Relaxed structures: amorphous Ti49Ta29Nb22 oxide

A learned potential made each cell by melting and quenching, and DFT then relaxed it at 0 K.

A cell of the glass, with its volume free (Nb7O70Ta9Ti15), relaxed in r2SCAN+rVV10:
101
Lattice="11.0198 0 0 0 11.0198 0 0 0 11.0198" pbc="T T T"
O 3.902 0.64 0.085
Nb 7.219 2.947 0.142
O 6.082 4.423 0.068
Nb 9.959 8.148 0.409
O 9.876 10.304 0.376
O 0.785 8.931 0.548
O 10.662 4.547 0.613
O 9.124 6.672 1.096
O 5.194 6.908 1.116
O 2.363 7.094 1.642
Ti 5.817 9.012 1.61
O 6.689 2.066 1.675
O 7.969 4.199 1.738
O 2.062 10.565 1.915
O 7.577 8.871 2.026
Ti 0.192 10.355 1.971
O 5.323 10.691 1.979
Ta 3.574 0.545 2.081
O 10.438 1.056 2.054
O 2.927 2.326 2.092
Ti 9.77 4.923 2.071
O 3.682 4.809 2.164
O 10.187 8.791 2.355
Ta 3.993 6.706 2.71
O 0.747 4.804 2.911
O 4.569 8.477 2.932
Nb 2.398 3.824 3.145
Ta 7.537 2.941 3.234
O 9.551 3.213 3.21
Ti 8.65 8.1 3.316
O 9.858 6.364 3.381
O 5.779 2.267 3.95
O 7.264 7.089 3.924
O 0.251 10.684 3.859
O 3.742 0.432 3.976
O 8.286 1.213 4.032
Ta 10.491 1.6 4.007
O 1.084 2.393 4.054
O 2.492 6.259 4.109
O 4.973 6.136 4.313
Ti 0.482 6.256 4.262
O 7.182 4.326 4.412
O 0.456 8.05 4.736
O 8.726 9.385 4.686
O 3.266 3.869 4.795
Ta 4.98 1.188 5.201
Ta 6.954 5.992 5.412
O 6.248 10.856 5.446
Ti 8.119 10.982 5.363
Ti 0.196 9.628 5.507
O 10.057 0.422 5.75
O 0.293 5.265 5.717
Nb 3.573 5.637 5.71
O 8.843 6.045 5.697
O 9.822 2.944 5.777
O 1.808 9.866 6.336
O 3.381 1.214 6.366
O 3.259 7.404 6.4
O 5.323 5.171 6.455
O 5.561 2.444 6.634
Ti 9.727 4.746 6.622
O 6.64 7.458 6.691
O 7.989 1.133 6.997
O 10.377 8.889 7.075
O 7.688 4.553 7.162
Ti 9.884 1.818 7.27
O 2.741 4.908 7.262
O 0.672 1.492 7.48
Ti 2.777 8.781 7.467
Ta 6.109 3.784 7.742
Ta 2.427 1.205 7.905
O 10.088 6.037 8.006
Ti 6.299 8.241 8.235
O 4.583 8.905 8.192
O 9.929 3.424 8.251
O 7.391 9.737 8.295
Nb 10.589 7.697 8.478
O 1.581 7.959 8.597
O 5.425 0.441 8.74
O 2.719 10.552 8.723
Ta 7.361 0.535 8.773
O 9.43 0.7 8.931
O 3.074 2.606 8.924
Ti 2.91 4.489 8.979
O 4.879 4.619 8.954
O 6.856 2.643 9.146
O 1.2 4.493 9.484
O 6.306 6.899 9.489
O 9.245 8.362 9.634
Nb 4.408 10.351 9.932
Ti 10.777 3.569 10.044
O 3.287 6.047 10.209
O 0.279 1.887 10.412
O 0.176 6.957 10.397
Ti 5.22 5.922 10.516
O 7.647 0.804 10.67
O 3.287 8.852 10.656
O 5.813 9.411 10.728
Ti 9.68 0.954 10.761
O 9.039 2.878 10.774
Nb 2.041 7.551 10.907

A cell of the glass, with its volume free (Nb7O70Ta9Ti15), relaxed in r2SCAN+rVV10:
101
Lattice="10.8366 0 0 0 10.8366 0 0 0 10.8366" pbc="T T T"
O 9.634 2.719 0.305
O 7.11 1.741 0.435
O 3.15 10.82 0.536
O 3.17 2.588 0.693
Nb 2.248 4.18 0.737
O 0.28 6.873 0.724
O 4.605 8.294 0.708
Ta 1.193 10.667 0.687
O 8.289 6.063 0.852
O 3.128 5.833 1.444
O 8.739 9.962 1.431
O 0.474 1.273 1.648
O 0.683 4.185 1.682
O 6.035 10.532 1.897
Ti 10.095 2.712 2.026
O 5.639 6.076 1.964
Ti 10.25 6.045 2.077
O 0.571 9.508 2.124
Ti 7.316 5.089 2.243
Ta 6.695 1.567 2.294
O 6.509 3.492 2.412
O 9.226 4.443 2.417
Ta 5.151 9.013 2.479
O 8.599 1.828 2.594
O 9.326 7.66 2.783
Ti 9.751 9.495 2.846
O 4.766 1.653 3.037
O 3.403 3.97 3.002
Ti 4.235 5.75 3.048
O 0.663 6.304 3.341
O 3.689 7.487 3.447
O 6.46 8.275 3.544
O 3.846 9.942 3.476
O 1.56 2.094 3.892
O 7.604 5.818 3.85
Nb 3.497 2.424 4.069
O 10.109 0.397 4.154
O 6.897 0.85 4.228
Ta 8.097 7.508 4.547
Ti 2.851 8.791 4.54
O 8.608 9.428 4.484
O 1.279 9.718 4.59
O 5.052 5.424 4.679
Ta 0.985 0.679 5.039
O 10.5 4.246 4.954
Nb 8.356 0.501 5.22
O 2.38 5.091 5.189
Nb 0.529 5.919 5.201
O 9.789 7.054 5.259
O 2.931 0.832 5.513
O 4.241 3.101 5.682
O 8.919 2.189 5.785
O 1.76 7.506 5.866
Nb 3.996 4.944 6.131
O 7.22 7.344 6.23
O 3.548 9.238 6.151
O 4.404 7.01 6.53
Nb 9.705 3.744 6.691
O 0.45 0.893 6.828
O 7.852 10.65 6.918
O 5.328 0.607 6.995
O 8.3 4.677 7.022
Ti 3.661 0.134 7.129
O 0.02 5.557 7.085
O 1.101 3.499 7.421
Ta 2.797 7.76 7.465
O 5.466 4.995 7.607
O 2.759 5.68 7.628
Ta 6.011 7.26 7.632
O 5.844 9.073 7.804
O 2.746 1.487 8.087
Nb 6.638 0.031 8.398
Ti 0.862 1.949 8.379
O 9.783 2.602 8.423
O 2.818 9.532 8.383
O 6.759 2.042 8.633
O 1.204 7.326 8.625
Ta 1.155 5.106 8.662
Ti 5.839 3.924 9.029
O 7.078 6.71 9.066
O 4.134 7.512 9.159
O 4.427 2.89 9.304
O 4.635 0.129 9.444
O 8.611 0.396 9.365
O 10.273 5.462 9.548
O 7.688 4.157 9.726
Ta 8.364 2.295 9.83
O 1.357 3.522 9.836
Ti 3.385 1.523 9.946
Ti 8.543 5.995 9.919
O 9.238 7.934 9.888
O 6.903 9.657 9.941
O 1.356 1.028 9.956
O 2.516 5.579 10.119
Ti 3.696 9.356 10.132
Ti 0.339 7.967 10.153
O 5.241 5.111 10.368
O 10.664 9.829 10.37
Ti 8.641 9.649 10.459
O 2.031 8.777 10.731
Ti 4.177 6.428 10.799

A cell of the glass, with its volume free (Nb7O70Ta9Ti15), relaxed in r2SCAN+rVV10:
101
Lattice="10.882 0 0 0 10.882 0 0 0 10.882" pbc="T T T"
O 9.171 5.952 0.224
O 3.574 5.937 0.264
O 1.387 1.327 0.577
O 6.585 9.464 0.62
O 8.205 3.61 0.772
Ti 1.957 6.932 0.794
O 6.029 7.083 0.781
Ta 1.147 3.331 0.948
O 0.141 7.634 0.943
O 5.638 4.079 1.01
Nb 8.253 10.294 1.187
O 8.135 1.207 1.347
O 1.212 5.277 1.288
O 10.248 10.216 1.388
Ti 4.949 5.676 1.452
O 4.74 1.882 1.661
Ti 9.735 6.453 1.928
O 10.454 2.302 1.97
O 2.76 7.744 2.092
Ti 0.44 0.509 2.256
O 8.387 7.466 2.282
Ta 8.686 2.85 2.4
Nb 6.364 8.295 2.377
O 4.842 9.27 2.495
O 2.054 10.607 2.529
O 4.018 4.587 2.802
O 9.192 4.786 2.761
O 1.686 3.143 2.865
Ti 5.289 3.053 2.944
O 7.771 9.753 2.866
O 5.562 6.56 3.069
Ti 3.126 9.378 3.207
O 7.024 2.313 3.459
O 10.772 6.419 3.698
O 10.617 0.44 3.919
Ta 2.741 3.943 4.146
O 4.217 2.704 4.382
O 9.167 3.108 4.406
O 6.347 4.425 4.374
O 6.616 8.189 4.41
O 2.178 8.468 4.486
O 3.898 10.377 4.646
O 2.339 5.715 4.703
Ti 9.555 5.069 4.771
Ti 6.463 6.269 4.756
O 8.341 6.451 4.785
Ti 8.415 8.573 4.989
Ta 1.06 7.144 5.076
O 10.433 8.647 5.199
O 8.49 10.377 5.281
Ta 7.418 3.087 5.443
Ti 10.484 10.567 5.591
O 1.796 3.208 5.675
O 1.53 10.816 5.974
O 8.458 4.427 6.218
O 10.807 5.738 6.157
O 5.839 6.094 6.416
Ta 3.963 10.373 6.47
O 10.55 1.516 6.594
O 7.666 1.557 6.611
Nb 1.667 1.679 6.744
O 7.949 8.407 6.684
O 5.797 10.641 6.656
O 4.087 8.47 6.843
O 3.501 1.318 7.009
O 1.618 7.394 6.989
O 6.23 3.479 7.08
Nb 7.619 10.258 7.283
O 9.703 10.278 7.402
Nb 5.791 5.253 8.118
Ta 0.474 6.126 8.057
O 3.974 6.077 8.236
Ti 3.154 8.072 8.306
O 2.694 9.969 8.299
Ti 10 1.007 8.363
Ti 7.323 2.387 8.411
O 1.586 4.588 8.365
O 1.22 1.575 8.617
O 9.733 5.399 8.572
O 6.739 9.332 8.7
O 8.124 0.556 8.804
O 9.153 2.684 8.798
O 10.628 7.835 8.839
O 6.523 6.642 9.073
O 7.265 4.221 9.154
O 4.619 4.006 9.289
Ti 2.996 5.052 9.469
O 1.886 6.747 9.556
O 4.344 8.33 9.695
O 10.819 10.739 9.675
O 6.166 1.916 9.792
Ta 1.98 0.17 9.904
Ti 6.106 8.251 9.979
O 3.674 1.004 10.13
Nb 8.983 4.434 10.064
Nb 10.601 8.861 10.348
O 8.8 9.089 10.527
O 10.723 3.652 10.563
Ta 4.676 2.52 10.72
O 1.74 9.364 10.71
O 2.793 3.471 10.822

A cell of the glass, with its volume free (Nb7O72Ta9Ti16), relaxed in r2SCAN+rVV10:
104
Lattice="11.1809 0 0 0 11.1809 0 0 0 11.1809" pbc="T T T"
Ti 10.229 1.801 0.205
Ti 9.945 8.074 0.204
O 10.679 6.436 0.542
O 6.27 1.011 0.562
O 0.467 0.227 0.678
O 8.477 4.852 0.732
Nb 3.774 7.288 0.671
O 5.12 8.75 0.688
Ta 2.223 1.584 0.785
O 5.718 6.334 0.906
O 3.614 0.076 0.999
O 3.434 3.031 1
Ta 4.697 4.497 0.983
Ti 6.86 7.848 0.998
O 9.134 0.547 1.275
O 10.199 3.013 1.542
Ta 10.173 4.915 1.612
O 10.032 9.054 1.746
O 6.921 9.792 1.756
Ti 10.604 10.728 2.023
Ti 7.304 0.496 2.112
Nb 4.725 10.126 2.128
O 3.577 5.978 2.233
O 3.269 8.622 2.243
O 0.948 4.7 2.279
O 7.809 7.488 2.488
O 1.716 1.654 2.662
O 5.386 3.868 2.681
O 5.618 0.4 2.912
O 1.414 7.369 3.172
O 0.953 10.28 3.165
O 7.544 1.997 3.326
O 9.682 5.412 3.279
Nb 2.062 5.635 3.35
O 10.333 0.687 3.607
O 5.596 8.807 3.615
Ti 7.468 8.898 3.619
O 3.639 10.414 3.773
O 8.029 10.724 3.799
Nb 2.176 9.03 3.895
Nb 6.23 3.009 4.115
Nb 0.954 1.076 4.327
O 7.426 4.5 4.312
O 3.341 4.439 4.358
O 4.634 1.835 4.742
Ta 9.044 5.117 5.116
Ti 9.187 0.157 5.204
O 3.488 8.05 5.185
O 1.463 2.729 5.276
O 1.439 5.781 5.328
O 7.229 8.24 5.275
O 2.052 11.15 5.302
Ti 4.026 0.325 5.383
O 9.845 6.844 5.401
O 9.676 9.67 5.402
O 0.991 8.543 5.451
Ti 5.397 8.567 5.522
O 10.19 3.832 5.725
O 10.778 1.104 5.88
Ta 2.514 4.27 6.028
O 5.292 10.274 5.953
O 6.374 3.047 6.09
Ti 2.016 7.374 6.546
Ta 10.315 8.228 6.58
O 7.974 5.492 6.69
O 8.402 0.753 6.842
Ti 11.165 2.586 6.96
O 3.867 3.343 7.052
O 3.145 5.846 7.121
O 3.498 0.729 7.188
O 5.788 7.581 7.244
O 0.522 7.272 7.549
O 10.93 9.899 7.587
O 1.515 3.537 7.679
Ti 5.753 3.486 7.682
O 8.836 7.886 7.715
O 3.141 8.258 7.842
Ti 7.483 6.636 7.912
O 9.882 2.772 8.096
O 1.01 1.216 8.223
O 5.6 5.248 8.209
Ti 4.475 6.709 8.193
Ta 2.813 2.01 8.278
Ta 8.434 1.523 8.59
O 7.342 3.15 8.609
O 4.896 2.26 8.904
Nb 0.192 10.623 9.145
O 6.892 0.601 9.237
O 7.909 5.735 9.415
O 2.006 10.297 9.424
Ti 3.332 9.085 9.491
O 9.85 0.58 9.631
O 4.719 10.297 9.664
O 4.583 7.483 9.806
O 3.118 1.383 10.113
Ta 5.244 0.812 10.188
O 10.78 9.124 10.193
Ti 7.709 4.199 10.395
O 8.808 2.634 10.484
O 2.464 8.201 10.904
O 0.832 2.442 10.986
O 5.998 3.824 10.986
O 3.503 5.505 11.032
O 8.167 7.999 10.957

A cell of the glass, with its volume free (Nb7O70Ta9Ti15), relaxed in r2SCAN+rVV10:
101
Lattice="11.1205 0 0 0 11.1205 0 0 0 11.1205" pbc="T T T"
O 1.593 7.429 0.056
Ta 1.395 5.434 0.242
O 5.727 1.609 0.392
O 10.038 7.874 0.376
Nb 6.282 8.73 0.468
O 7.364 10.315 0.465
O 1.455 3.556 0.702
O 5.057 6.873 0.949
Ti 0.276 2.291 1.096
O 8.784 5.568 1.081
Ta 7.742 0.961 1.175
O 4.701 10.151 1.322
Nb 0.488 8.097 1.405
O 4.868 4.312 1.608
Ta 3.094 11.021 1.619
O 10.851 9.833 1.723
O 2.684 5.758 1.83
O 0.178 6.081 1.759
O 9.468 0.859 1.91
O 7.354 2.736 1.932
O 10.239 3.392 1.989
O 2.191 9.27 1.989
O 1.11 0.967 2.055
Ta 5.478 2.61 2.234
O 3.815 1.544 2.298
O 6.445 8.671 2.403
O 6.496 0.519 2.688
Ta 9.805 5.074 2.678
Nb 4.125 5.817 2.942
Ti 5.665 10.082 3.186
Nb 10.75 11.038 3.156
O 0.69 7.879 3.393
O 3.73 10.402 3.605
O 6.032 5.947 3.717
O 3.687 7.555 3.715
O 9.24 6.849 3.902
Nb 2.332 8.787 4.029
O 5.41 2.962 4.051
O 8.601 4.458 4.087
O 0.036 4.859 4.119
O 1.317 10.645 4.089
O 9.857 9.67 4.162
O 3.503 4.742 4.302
O 10.141 1.191 4.614
Ti 10.344 8.052 4.786
O 6.324 9.786 4.846
Nb 7.44 5.875 4.886
Ti 2.909 0.257 5.14
Ti 3.94 3.103 5.191
O 2.207 2.11 5.335
O 4.468 1.06 5.57
Ti 10.303 4.302 5.588
O 7.207 1.439 5.673
O 1.124 8.284 5.653
O 3.165 9.539 5.723
Ti 8.997 1.151 5.993
O 7.458 7.487 5.977
O 9.057 3.046 6.296
O 6.975 4.845 6.319
O 9.864 8.166 6.528
O 1.643 0.07 6.593
O 9.453 5.562 6.568
Ta 6.756 9.468 6.649
O 4.679 3.259 6.726
O 0.542 3.688 6.66
O 8.629 10.513 6.668
Ti 5.861 1.607 6.845
Ta 1.057 1.907 6.999
O 5.231 8.46 7.204
Ta 1.839 9.189 7.263
O 10.432 1.267 7.501
O 6.052 11.004 7.47
Ti 8.665 7.061 7.568
Ti 8.224 4.036 7.717
O 7.036 2.603 8.105
O 7.759 8.679 8.146
O 2.615 7.749 8.176
O 0.299 9.623 8.19
Ti 9.55 9.584 8.194
O 3.254 10.184 8.403
O 2.068 1.907 8.541
Ti 4.355 8.198 8.719
O 8.211 5.687 8.842
O 9.425 3.342 8.877
O 4.82 1.573 8.953
O 9.724 7.705 8.982
Ti 3.279 0.659 9.232
O 5.03 6.559 9.277
O 9.215 10.87 9.334
Ti 9.632 1.587 9.392
Ti 6.23 2.358 9.922
O 5.082 9.079 10.151
O 6.009 4.101 10.265
O 3.037 5.12 10.372
O 10.89 5.477 10.358
O 8.028 1.764 10.51
Nb 9.17 6.481 10.547
O 10.927 1.64 10.571
Ta 4.815 5.511 10.791
O 7.463 7.517 10.847
O 2.762 0.357 10.933

A cell of the glass, with its volume free (Nb7O70Ta9Ti15), relaxed in r2SCAN+rVV10:
101
Lattice="10.8308 0 0 0 10.8308 0 0 0 10.8308" pbc="T T T"
O 2.862 9.427 0.306
O 0.091 2.58 0.465
Ti 1.912 7.755 0.471
Ti 7.176 8.058 0.517
O 0.223 0.168 0.575
O 4.54 4.537 0.593
Ti 10.049 9.163 0.843
Ti 0.79 4.507 1.017
O 8.408 1.363 1.087
O 4.996 10.298 1.206
O 2.28 5.879 1.269
O 7.512 9.581 1.346
O 3.008 0.825 1.39
Ta 6.748 0.548 1.484
O 5.678 2.201 1.457
Nb 4.022 2.961 1.467
O 0.377 7.724 1.728
O 6.47 6.946 1.754
Nb 1.087 1.335 1.867
O 2.002 3.046 1.86
O 3.091 7.986 2.201
Nb 3.332 9.85 2.332
O 9.779 9.846 2.49
O 0.003 4.874 2.656
O 1.569 10.361 2.889
O 3.895 4.444 3.002
Ti 3.326 6.249 2.968
O 8.752 6.923 3.083
O 6.708 0.648 3.33
O 0.014 1.433 3.338
O 3.922 2.026 3.43
Ta 10.519 6.713 3.488
Ta 6.761 7.052 3.686
O 4.345 10.207 3.826
O 4.862 6.798 3.877
O 8.861 3.034 4.05
O 1.97 6.239 4.14
Nb 10.557 10.266 4.165
O 7.011 8.687 4.45
O 1.503 3.389 4.538
Ti 3.243 3.515 4.522
Ti 10.525 3.775 4.54
O 10.747 8.381 4.475
Ta 4.973 1 4.809
O 6.267 2.557 4.753
O 9.029 0.057 4.98
Nb 7.896 1.763 5.011
O 10.24 5.53 4.984
O 7.269 5.93 5.123
O 2.65 8.269 5.444
O 1.069 10.783 5.518
O 6.474 0.247 5.777
O 4.07 2.446 5.814
O 3.586 4.86 5.889
O 3.941 0.094 6.242
O 10.374 2.915 6.182
Nb 2.585 6.431 6.207
Ti 6.99 9.326 6.272
Ta 2.448 9.865 6.336
O 5.515 8.659 6.846
O 8.056 1.994 6.888
O 6.088 4.325 6.868
Ta 7.33 5.691 7.024
O 8.045 7.841 7.082
O 1.167 5.96 7.188
Ti 4.558 3.442 7.407
O 3.619 7.133 7.617
O 8.715 4.621 7.679
O 2.62 2.786 7.781
Ti 9.586 2.958 7.768
O 10.195 9.569 7.885
O 7.607 10.247 7.923
O 5.496 2.003 8.042
O 1.86 9.45 8.031
O 6.258 6.439 8.363
Ti 6.976 1.095 8.547
O 0.182 3.83 8.676
O 4.144 4.686 8.723
O 9.868 6.988 8.66
Nb 5.007 7.922 8.683
Ta 8.807 8.629 8.733
O 0.014 1.362 8.839
Ti 0.308 5.786 9.011
O 4.428 9.761 9.031
Ti 0.589 10.25 9.133
O 8.408 2.089 9.319
Ta 1.719 2.502 9.275
O 2.195 0.552 9.541
O 6.798 8.504 9.604
O 1.846 6.668 9.741
O 9.283 10.246 10.09
O 6.114 0.647 10.199
Ti 3.514 5.421 10.196
O 2.04 4.143 10.28
O 4.3 7.183 10.294
O 0.562 8.788 10.336
Ta 4.013 0.182 10.387
O 3.69 2.19 10.37
Ti 9.603 1.338 10.56
O 10.553 5.381 10.76
O 8.919 7.858 10.804
